Relaxed structures: Pnma MoO3(100) on R-3m KErTe2(10-14)

6 cells of MoO3(100) on 2 of KErTe2(10-14), with [01-2] along [1-210]; the film is strained by +3.2% and −4.7% in the plane and +2.0% along its normal. The learned potential PET-MAD placed the film on the substrate, for up to three pairs of terminations. DFT then relaxed up to 6 Å on each side of the interface, with the rest of the substrate held and the rest of the film rigid, and the same atoms of each slab alone.

The interface (12 Er, 12 K, 36 Mo, 108 O and 24 Te atoms), relaxed in r2SCAN+rVV10:
192
Lattice="-8.857 0 0 -4.4285 -9.585 0 0 0 53.76" pbc="T T F"
Te -8.856 -7.628 7.244
Te -4.427 -7.628 7.244
K -6.639 -0.75 7.381
K -2.211 -0.75 7.381
Te -8.858 -3.475 7.638
Te -4.43 -3.475 7.638
Er -11.072 -5.645 7.759
Er -6.644 -5.645 7.759
K -8.857 -8.238 10.722
K -4.428 -8.238 10.722
Te -11.074 -5.572 10.732
Te -6.645 -5.572 10.732
Er -8.86 -3.393 10.744
Er -4.431 -3.393 10.744
Te -6.645 -1.282 10.91
Te -2.216 -1.282 10.91
Te -8.857 -3.465 13.862
Te -4.428 -3.465 13.862
K -11.071 -6.138 14.037
K -6.643 -6.138 14.037
Er -6.643 -1.346 14.037
Er -2.214 -1.346 14.037
Te -8.857 -8.811 14.211
Te -4.428 -8.811 14.211
Te -6.643 -1.419 17.106
Te -2.214 -1.419 17.106
Er -8.857 -8.885 17.281
Er -4.428 -8.885 17.281
K -8.857 -4.092 17.281
K -4.428 -4.092 17.281
Te -11.071 -6.765 17.455
Te -6.643 -6.765 17.455
Te -4.436 -9.102 20.332
Te -8.853 -8.94 20.328
K -2.416 -1.986 20.36
Er -11.134 -6.986 20.558
Er -6.536 -6.997 20.55
Te -4.426 -4.867 20.615
K -6.607 -2.103 20.634
Te -9.089 -4.636 21.037
Te -10.379 -3.338 23.215
Te -6.357 -7.292 23.507
Te -10.819 -7.248 23.533
Er -4.191 -5.21 23.733
Te -6.165 -3.083 23.863
K -8.425 -0.407 24.287
Er -8.389 -5.291 24.397
K -4.113 -0.3 24.461
O -4.028 -5.281 25.943
O -2.515 -1.959 26.031
O -8.825 -6.702 26.117
O -8.288 -3.875 26.084
O -6.282 -0.399 26.071
O -5.425 -8.759 26.194
Mo -3.783 -5.396 27.672
O -6.28 -4.5 27.708
Mo -2.563 -2.087 27.726
Mo -8.822 -6.979 27.843
O -11.061 -6.066 27.759
Mo -7.83 -3.712 27.77
Mo -6.133 -0.523 27.75
Mo -5.242 -8.61 27.866
O -4.427 -1.254 27.871
O -12.424 -9.213 28.049
O -7.233 -7.658 28.03
O -9.807 -2.911 28.023
O -3.558 -3.687 28.302
O -7.152 -2.059 28.29
O -9.891 -8.385 28.353
O -4.821 -6.779 28.356
O -1.821 -0.485 28.475
O -8.671 -5.274 28.567
O -5.552 -8.433 30.204
O -4.057 -5.27 30.203
O -7.833 -3.631 30.181
O -2.671 -2.076 30.207
O -6.289 -0.476 30.162
O -9.217 -6.886 30.255
O -8.213 -9.216 30.597
O -11.896 -7.611 30.587
O -6.739 -5.973 30.606
O -10.484 -4.427 30.631
O -5.326 -2.848 30.61
O -8.964 -1.196 30.621
Mo -10.331 -8.307 30.819
Mo -5.174 -6.676 30.819
Mo -8.902 -5.09 30.822
Mo -3.736 -3.509 30.823
Mo -7.392 -1.899 30.819
Mo -2.215 -0.322 30.812
O -10.173 -8.378 32.481
O -5.006 -6.78 32.481
O -8.697 -5.183 32.481
O -3.53 -3.585 32.481
O -7.221 -1.988 32.481
O -2.054 -0.39 32.481
O -12.756 -9.159 33.004
O -7.59 -7.561 33.004
O -11.28 -5.963 33.004
O -6.114 -4.366 33.004
O -9.804 -2.768 33.004
O -4.637 -1.171 33.004
Mo -12.917 -9.088 34.67
Mo -7.751 -7.49 34.67
Mo -11.441 -5.893 34.67
Mo -6.275 -4.295 34.67
Mo -9.965 -2.698 34.67
Mo -4.799 -1.1 34.67
O -5.644 -8.453 34.922
O -9.335 -6.856 34.922
O -4.168 -5.258 34.922
O -7.859 -3.661 34.922
O -2.692 -2.063 34.922
O -6.383 -0.466 34.922
O -8.134 -9.255 35.27
O -11.824 -7.657 35.27
O -6.658 -6.06 35.27
O -10.348 -4.462 35.27
O -5.181 -2.865 35.27
O -8.872 -1.267 35.27
O -12.633 -9.241 37.157
O -7.466 -7.643 37.157
O -11.156 -6.046 37.157
O -5.99 -4.448 37.157
O -9.68 -2.851 37.157
O -4.514 -1.253 37.157
O -9.95 -8.459 37.517
O -4.784 -6.862 37.517
O -8.474 -5.264 37.517
O -3.308 -3.667 37.517
O -6.998 -2.069 37.517
O -1.831 -0.472 37.517
Mo -7.842 -9.407 37.759
Mo -11.533 -7.81 37.759
Mo -6.366 -6.212 37.759
Mo -10.057 -4.615 37.759
Mo -4.89 -3.017 37.759
Mo -8.581 -1.42 37.759
O -8.012 -9.33 39.422
O -11.703 -7.733 39.422
O -6.536 -6.135 39.422
O -10.226 -4.538 39.422
O -5.06 -2.94 39.422
O -8.75 -1.343 39.422
O -5.416 -8.541 39.945
O -9.106 -6.944 39.945
O -3.94 -5.346 39.945
O -7.63 -3.748 39.945
O -2.464 -2.151 39.945
O -6.154 -0.553 39.945
Mo -5.258 -8.613 41.611
Mo -8.948 -7.015 41.611
Mo -3.782 -5.418 41.611
Mo -7.472 -3.82 41.611
Mo -2.305 -2.223 41.611
Mo -5.996 -0.625 41.611
O -12.543 -9.294 41.84
O -7.377 -7.696 41.84
O -11.067 -6.099 41.84
O -5.901 -4.501 41.84
O -9.591 -2.904 41.84
O -4.424 -1.306 41.84
O -10.048 -8.449 42.22
O -4.881 -6.852 42.22
O -8.571 -5.254 42.22
O -3.405 -3.657 42.22
O -7.095 -2.059 42.22
O -1.929 -0.462 42.22
O -5.557 -8.478 44.094
O -9.248 -6.88 44.094
O -4.081 -5.283 44.094
O -7.772 -3.685 44.094
O -2.605 -2.088 44.094
O -6.295 -0.49 44.094
O -8.229 -9.228 44.511
O -11.919 -7.63 44.511
O -6.753 -6.033 44.511
O -10.443 -4.436 44.511
O -5.277 -2.838 44.511
O -8.967 -1.24 44.511
Mo -10.338 -8.317 44.71
Mo -5.171 -6.719 44.71
Mo -8.862 -5.122 44.71
Mo -3.695 -3.524 44.71
Mo -7.386 -1.927 44.71
Mo -2.219 -0.329 44.71
O -10.151 -8.403 46.363
O -4.984 -6.806 46.363
O -8.674 -5.208 46.363
O -3.508 -3.611 46.363
O -7.198 -2.013 46.363
O -2.032 -0.416 46.363

The strained slab of Pnma MoO3(100) alone (36 Mo and 108 O atoms), relaxed in r2SCAN+rVV10:
144
Lattice="-8.857 0 0 -4.4285 -9.585 0 0 0 33.6" pbc="T T F"
O -5.794 -8.115 6.718
O -9.488 -6.524 6.718
O -4.316 -4.921 6.717
O -8.012 -3.329 6.718
O -2.843 -1.724 6.718
O -6.534 -0.135 6.717
Mo -5.609 -8.198 8.373
Mo -9.303 -6.608 8.373
Mo -4.133 -5.003 8.373
Mo -7.827 -3.413 8.373
Mo -2.657 -1.808 8.373
Mo -6.351 -0.218 8.373
O -12.884 -8.883 8.565
O -7.721 -7.293 8.565
O -11.408 -5.688 8.563
O -6.245 -4.099 8.566
O -9.931 -2.492 8.566
O -4.769 -0.904 8.563
O -10.4 -8.042 8.983
O -5.231 -6.436 8.982
O -8.924 -4.847 8.983
O -3.754 -3.242 8.982
O -7.448 -1.652 8.982
O -2.278 -0.047 8.982
O -5.91 -8.067 10.8
O -9.6 -6.468 10.8
O -4.435 -4.872 10.8
O -8.124 -3.273 10.8
O -2.958 -1.677 10.8
O -6.648 -0.078 10.8
O -8.584 -8.817 11.19
O -3.417 -7.219 11.19
O -7.108 -5.621 11.19
O -1.941 -4.023 11.19
O -5.632 -2.427 11.189
O -0.465 -0.829 11.19
Mo -7.01 -9.5 11.405
Mo -10.7 -7.902 11.405
Mo -5.534 -6.305 11.405
Mo -9.224 -4.707 11.405
Mo -4.058 -3.11 11.405
Mo -7.748 -1.512 11.405
O -6.834 -9.581 13.068
O -10.525 -7.983 13.068
O -5.358 -6.386 13.068
O -9.049 -4.788 13.068
O -3.882 -3.191 13.068
O -7.573 -1.593 13.068
O -4.251 -8.764 13.591
O -7.942 -7.167 13.591
O -2.775 -5.569 13.591
O -6.466 -3.972 13.591
O -1.299 -2.374 13.591
O -4.989 -0.777 13.591
Mo -4.413 -8.693 15.257
Mo -8.103 -7.096 15.257
Mo -2.936 -5.498 15.257
Mo -6.627 -3.901 15.257
Mo -1.46 -2.303 15.257
Mo -5.151 -0.706 15.257
O -5.997 -8.059 15.508
O -9.687 -6.461 15.508
O -4.52 -4.864 15.508
O -8.211 -3.266 15.508
O -3.044 -1.669 15.508
O -6.735 -0.071 15.508
O -8.486 -8.86 15.857
O -12.176 -7.263 15.857
O -7.01 -5.665 15.857
O -10.7 -4.068 15.857
O -5.534 -2.47 15.857
O -9.224 -0.873 15.857
O -4.128 -8.847 17.744
O -7.818 -7.249 17.744
O -2.651 -5.652 17.744
O -6.342 -4.054 17.744
O -1.175 -2.457 17.744
O -4.866 -0.859 17.744
O -10.302 -8.065 18.104
O -5.136 -6.468 18.104
O -8.826 -4.87 18.104
O -3.66 -3.272 18.104
O -7.35 -1.675 18.104
O -2.183 -0.077 18.104
Mo -8.194 -9.013 18.346
Mo -11.885 -7.415 18.346
Mo -6.718 -5.818 18.346
Mo -10.409 -4.22 18.346
Mo -5.242 -2.623 18.346
Mo -8.933 -1.025 18.346
O -8.364 -8.936 20.009
O -12.055 -7.338 20.009
O -6.888 -5.741 20.009
O -10.578 -4.144 20.009
O -5.412 -2.546 20.009
O -9.102 -0.949 20.009
O -5.768 -8.147 20.533
O -9.458 -6.549 20.533
O -4.292 -4.952 20.533
O -7.982 -3.354 20.533
O -2.816 -1.757 20.533
O -6.506 -0.159 20.533
Mo -5.61 -8.218 22.198
Mo -9.3 -6.621 22.198
Mo -4.134 -5.023 22.198
Mo -7.824 -3.426 22.198
Mo -2.658 -1.828 22.198
Mo -6.348 -0.231 22.198
O -12.895 -8.899 22.427
O -7.729 -7.302 22.427
O -11.419 -5.704 22.427
O -6.253 -4.107 22.427
O -9.943 -2.509 22.427
O -4.776 -0.912 22.427
O -10.4 -8.055 22.808
O -5.233 -6.457 22.808
O -8.923 -4.86 22.808
O -3.757 -3.262 22.808
O -7.447 -1.665 22.808
O -2.281 -0.067 22.808
O -5.909 -8.083 24.681
O -9.6 -6.486 24.681
O -4.433 -4.888 24.681
O -8.124 -3.291 24.681
O -2.957 -1.693 24.681
O -6.647 -0.096 24.681
O -8.581 -8.834 25.098
O -3.414 -7.236 25.098
O -7.105 -5.639 25.098
O -1.938 -4.041 25.098
O -5.629 -2.444 25.098
O -0.462 -0.846 25.098
Mo -7 -9.52 25.297
Mo -10.69 -7.922 25.297
Mo -5.523 -6.325 25.297
Mo -9.214 -4.727 25.297
Mo -4.047 -3.13 25.297
Mo -7.738 -1.532 25.297
O -10.503 -8.009 26.95
O -5.336 -6.411 26.95
O -9.027 -4.814 26.95
O -3.86 -3.216 26.95
O -7.55 -1.619 26.95
O -2.384 -0.021 26.95
